Relaxed crystal structures

Be2AsN3 (Cmc21), relaxed in r2SCAN:
{"group": "Cmc2_1", "cell": {"a": 8.692, "b": 5.008, "c": 4.733}, "sites": [["Be", "8b", 0.1739, 0.8377, 0], ["As", "4a", 0, 0.3153, -0.0125], ["N", "8b", 0.17, 0.8382, 0.3701], ["N", "4a", 0, 0.3318, 0.3766]]}

Be2TaN3 (Cmc21), relaxed in r2SCAN:
{"group": "Cmc2_1", "cell": {"a": 9.117, "b": 5.298, "c": 4.716}, "sites": [["Be", "8b", 0.182, 0.8412, 0], ["Ta", "4a", 0, 0.3097, 0.9786], ["N", "8b", 0.1783, 0.8526, 0.3666], ["N", "4a", 0, 0.3212, 0.4008]]}

LaAl2N3 (Cmc21), relaxed in r2SCAN:
{"group": "Cmc2_1", "cell": {"a": 10.205, "b": 5.815, "c": 5.329}, "sites": [["Al", "8b", 0.1786, 0.8358, 0], ["La", "4a", 0, 0.2941, 0.9776], ["N", "8b", 0.2082, 0.8751, 0.3479], ["N", "4a", 0, 0.2578, 0.4704]]}

GaAl2N3 (P61), relaxed in r2SCAN:
{"group": "P6_1", "cell": {"a": 5.422, "c": 15.168}, "sites": [["Ga", "6a", 0.3353, 0.0006, 0], ["Al", "6a", -0.001, 0.3317, 0.0004], ["Al", "6a", 0.6664, 0.6682, -0.0008], ["N", "6a", 0.3343, 0.9929, 0.1284], ["N", "6a", 0.9917, 0.3325, 0.126], ["N", "6a", 0.674, 0.6754, 0.1245]]}

Al2BN3 (Cmc21), relaxed in r2SCAN:
{"group": "Cmc2_1", "cell": {"a": 8.845, "b": 5.085, "c": 4.653}, "sites": [["Al", "8b", 0.1613, 0.827, 0], ["B", "4a", 0, 0.346, 0.0036], ["N", "8b", 0.1482, 0.8132, 0.4048], ["N", "4a", 0, 0.3723, 0.353]]}

GaAl2N3 (Cc), relaxed in r2SCAN:
{"group": "Cc", "cell": {"a": 9.39, "b": 5.422, "c": 5.946, "beta": 121.76}, "sites": [["Ga", "4a", 0, 0.085, 0], ["Al", "4a", 0.3337, 0.0831, -0.0023], ["Al", "4a", 0.6666, 0.0823, 0.0011], ["N", "4a", 0.1323, 0.0879, 0.3853], ["N", "4a", 0.4586, 0.0754, 0.3734], ["N", "4a", 0.7887, 0.0864, 0.3779]]}

GaAl2N3 (P3m1), relaxed in r2SCAN:
{"group": "P3m1", "cell": {"a": 3.132, "c": 15.157}, "sites": [["Ga", "1b", "1/3", "2/3", 0], ["Ga", "1c", "2/3", "1/3", 0.1723], ["Al", "1b", "1/3", "2/3", 0.34], ["Al", "1c", "2/3", "1/3", 0.5039], ["Al", "1b", "1/3", "2/3", 0.6677], ["Al", "1c", "2/3", "1/3", 0.8313], ["N", "1b", "1/3", "2/3", 0.1292], ["N", "1c", "2/3", "1/3", 0.302], ["N", "1b", "1/3", "2/3", 0.4652], ["N", "1c", "2/3", "1/3", 0.629], ["N", "1b", "1/3", "2/3", 0.7928], ["N", "1c", "2/3", "1/3", 0.9564]]}
